Relaxed structures from a DFT study of NH3 adsorbed on Co/Si-terminated CoSi2(110)

They can include metastable forms and reference structures, such as a clean host or a free molecule. Learned potentials proposed many of the starting structures, and made any amorphous part.

A slab (Co30H3NSi60), relaxed in rev-vdW-DF2 with the first 54 atoms held:
94
Lattice="11.3475 0 0 -3.7825 10.6985 0 0 0 22.5" pbc="T T F"
Co 0 0 6
Si 6.935 0.446 6
Si 9.456 1.337 6
Co 5.043 1.783 6
Si 0.63 2.229 6
Si 3.152 3.12 6
Co -1.261 3.566 6
Si 5.674 4.012 6
Si 8.195 4.904 6
Co 3.783 5.349 6
Si -0.63 5.795 6
Si 1.891 6.687 6
Co -2.522 7.132 6
Si 4.413 7.578 6
Si 6.935 8.47 6
Co 2.522 8.915 6
Si -1.891 9.361 6
Si 0.63 10.253 6
Si 1.261 0.446 7.891
Co 8.195 0.892 7.891
Si 3.783 1.337 7.891
Si 6.304 2.229 7.891
Co 1.891 2.675 7.891
Si 8.826 3.12 7.891
Si 0 4.012 7.891
Co 6.935 4.458 7.891
Si 2.522 4.904 7.891
Si 5.043 5.795 7.891
Co 0.63 6.241 7.891
Si 7.565 6.687 7.891
Si -1.261 7.578 7.891
Co 5.674 8.024 7.891
Si 1.261 8.47 7.891
Si 3.782 9.361 7.891
Co -0.63 9.807 7.891
Si 6.304 10.253 7.891
Co 0 0 9.783
Si 6.935 0.446 9.783
Si 9.456 1.337 9.783
Co 5.043 1.783 9.783
Si 0.63 2.229 9.783
Si 3.152 3.12 9.783
Co -1.261 3.566 9.783
Si 5.674 4.012 9.783
Si 8.195 4.904 9.783
Co 3.783 5.349 9.783
Si -0.63 5.795 9.783
Si 1.891 6.687 9.783
Co -2.522 7.132 9.783
Si 4.413 7.578 9.783
Si 6.935 8.47 9.783
Co 2.522 8.915 9.783
Si -1.891 9.361 9.783
Si 0.63 10.253 9.783
Co 8.19 0.871 11.639
Co 1.891 2.673 11.634
Co 0.634 6.26 11.617
Co 5.656 8.032 11.631
Co -0.612 9.798 11.616
Si 1.264 0.43 11.693
Si 3.792 1.334 11.691
Si 6.298 2.217 11.689
Si 8.838 3.103 11.686
Si -0.003 4.026 11.688
Co 6.936 4.458 11.679
Si 2.523 4.909 11.69
Si 5.027 5.8 11.691
Si 7.564 6.708 11.69
Si -1.27 7.58 11.701
Si 6.319 10.253 11.7
Si 1.308 8.485 11.767
Si 3.733 9.34 11.765
Si 6.963 0.479 13.535
Si 9.46 1.331 13.544
Si 0.649 2.221 13.528
Si 3.141 3.112 13.538
Co -1.247 3.563 13.549
Si 5.606 3.989 13.497
Si 8.264 4.933 13.486
Si 1.824 6.638 13.548
Si 4.467 7.574 13.545
Co 5.043 1.758 13.565
Co 3.762 5.367 13.565
Si -0.592 5.817 13.573
Co -2.522 7.157 13.562
Si 6.905 8.452 13.555
Si -1.832 9.393 13.57
Si 0.55 10.245 13.556
Co -3.772 10.683 13.565
Co 2.52 8.91 13.741
N 2.471 8.932 15.819
H 1.732 8.316 16.171
H 3.359 8.615 16.218
H 2.287 9.874 16.178

A slab (Co30H3NSi60), relaxed in rev-vdW-DF2 with the first 54 atoms held:
94
Lattice="11.3475 0 0 -3.7825 10.6985 0 0 0 22.5" pbc="T T F"
Co 0 0 6
Si 6.935 0.446 6
Si 9.456 1.337 6
Co 5.043 1.783 6
Si 0.63 2.229 6
Si 3.152 3.12 6
Co -1.261 3.566 6
Si 5.674 4.012 6
Si 8.195 4.904 6
Co 3.783 5.349 6
Si -0.63 5.795 6
Si 1.891 6.687 6
Co -2.522 7.132 6
Si 4.413 7.578 6
Si 6.935 8.47 6
Co 2.522 8.915 6
Si -1.891 9.361 6
Si 0.63 10.253 6
Si 1.261 0.446 7.891
Co 8.195 0.892 7.891
Si 3.783 1.337 7.891
Si 6.304 2.229 7.891
Co 1.891 2.675 7.891
Si 8.826 3.12 7.891
Si 0 4.012 7.891
Co 6.935 4.458 7.891
Si 2.522 4.904 7.891
Si 5.043 5.795 7.891
Co 0.63 6.241 7.891
Si 7.565 6.687 7.891
Si -1.261 7.578 7.891
Co 5.674 8.024 7.891
Si 1.261 8.47 7.891
Si 3.782 9.361 7.891
Co -0.63 9.807 7.891
Si 6.304 10.253 7.891
Co 0 0 9.783
Si 6.935 0.446 9.783
Si 9.456 1.337 9.783
Co 5.043 1.783 9.783
Si 0.63 2.229 9.783
Si 3.152 3.12 9.783
Co -1.261 3.566 9.783
Si 5.674 4.012 9.783
Si 8.195 4.904 9.783
Co 3.783 5.349 9.783
Si -0.63 5.795 9.783
Si 1.891 6.687 9.783
Co -2.522 7.132 9.783
Si 4.413 7.578 9.783
Si 6.935 8.47 9.783
Co 2.522 8.915 9.783
Si -1.891 9.361 9.783
Si 0.63 10.253 9.783
Co 8.2 0.913 11.638
Co 1.873 2.682 11.614
Co 6.954 4.449 11.63
Co 0.628 6.221 11.618
Co -0.629 9.81 11.636
Si 1.251 0.448 11.691
Si 3.78 1.355 11.694
Si 6.288 2.23 11.701
Si 2.531 4.9 11.701
Si 5.045 5.771 11.69
Si 7.582 6.681 11.691
Si -1.261 7.573 11.689
Co 5.671 8.022 11.679
Si 1.264 8.455 11.687
Si 3.771 9.379 11.686
Si 6.308 10.264 11.688
Si 8.877 3.141 11.766
Si -0.046 3.994 11.766
Si 6.93 0.454 13.547
Si 9.424 1.304 13.536
Si 8.14 4.905 13.549
Si -0.564 5.842 13.547
Si 4.343 7.543 13.486
Si 7.003 8.489 13.495
Co 2.508 8.918 13.548
Si -1.883 9.366 13.536
Si 0.617 10.265 13.526
Co -0.004 0.022 13.564
Co 5.029 1.805 13.567
Si 0.708 2.234 13.554
Si 3.084 3.084 13.573
Si 5.713 4.033 13.557
Co 3.785 5.317 13.564
Si 1.857 6.664 13.572
Co -2.5 7.113 13.565
Co -1.254 3.571 13.741
N -1.193 3.608 15.818
H -0.25 3.828 16.15
H 9.887 2.702 16.216
H 9.518 4.316 16.198

A slab (Co30H3NSi60), relaxed in rev-vdW-DF2 with the first 54 atoms held:
94
Lattice="11.3475 0 0 -3.7825 10.6985 0 0 0 22.5" pbc="T T F"
Co 0 0 6
Si 6.935 0.446 6
Si 9.456 1.337 6
Co 5.043 1.783 6
Si 0.63 2.229 6
Si 3.152 3.12 6
Co -1.261 3.566 6
Si 5.674 4.012 6
Si 8.195 4.904 6
Co 3.783 5.349 6
Si -0.63 5.795 6
Si 1.891 6.687 6
Co -2.522 7.132 6
Si 4.413 7.578 6
Si 6.935 8.47 6
Co 2.522 8.915 6
Si -1.891 9.361 6
Si 0.63 10.253 6
Si 1.261 0.446 7.891
Co 8.195 0.892 7.891
Si 3.783 1.337 7.891
Si 6.304 2.229 7.891
Co 1.891 2.675 7.891
Si 8.826 3.12 7.891
Si 0 4.012 7.891
Co 6.935 4.458 7.891
Si 2.522 4.904 7.891
Si 5.043 5.795 7.891
Co 0.63 6.241 7.891
Si 7.565 6.687 7.891
Si -1.261 7.578 7.891
Co 5.674 8.024 7.891
Si 1.261 8.47 7.891
Si 3.782 9.361 7.891
Co -0.63 9.807 7.891
Si 6.304 10.253 7.891
Co 0 0 9.783
Si 6.935 0.446 9.783
Si 9.456 1.337 9.783
Co 5.043 1.783 9.783
Si 0.63 2.229 9.783
Si 3.152 3.12 9.783
Co -1.261 3.566 9.783
Si 5.674 4.012 9.783
Si 8.195 4.904 9.783
Co 3.783 5.349 9.783
Si -0.63 5.795 9.783
Si 1.891 6.687 9.783
Co -2.522 7.132 9.783
Si 4.413 7.578 9.783
Si 6.935 8.47 9.783
Co 2.522 8.915 9.783
Si -1.891 9.361 9.783
Si 0.63 10.253 9.783
Co 8.199 0.886 11.632
Co 6.919 4.466 11.613
Co 0.632 6.255 11.641
Co 5.666 8.013 11.612
Co -0.618 9.798 11.64
Si 1.269 0.421 11.687
Si 3.803 1.316 11.69
Si 6.308 2.231 11.692
Si 8.8 3.113 11.661
Si -0.01 4.036 11.688
Si 2.519 4.926 11.686
Si 5.032 5.796 11.697
Si 7.571 6.692 11.698
Si -1.275 7.575 11.707
Si 1.281 8.478 11.709
Si 3.774 9.352 11.703
Si 6.287 10.239 11.662
Co 1.88 2.669 11.76
Si 3.335 3.181 13.396
Si 0.481 2.173 13.522
Co 10.009 3.591 13.495
Si 8.127 4.917 13.55
Si -0.636 5.789 13.543
Si 1.883 6.678 13.538
Si -1.888 9.371 13.542
Si 0.627 10.251 13.539
Co 7.528 10.621 13.496
Si 6.998 0.444 13.55
Si 9.44 1.324 13.6
Co 5.088 1.769 13.565
Si 5.738 4.042 13.58
Co 3.794 5.383 13.565
Co 8.813 7.134 13.577
Si 4.465 7.616 13.562
Si 6.872 8.408 13.563
Co 2.53 8.916 13.585
N 1.081 2.38 15.439
H 1.889 1.776 15.651
H 1.327 3.357 15.656
H 0.289 2.097 16.032
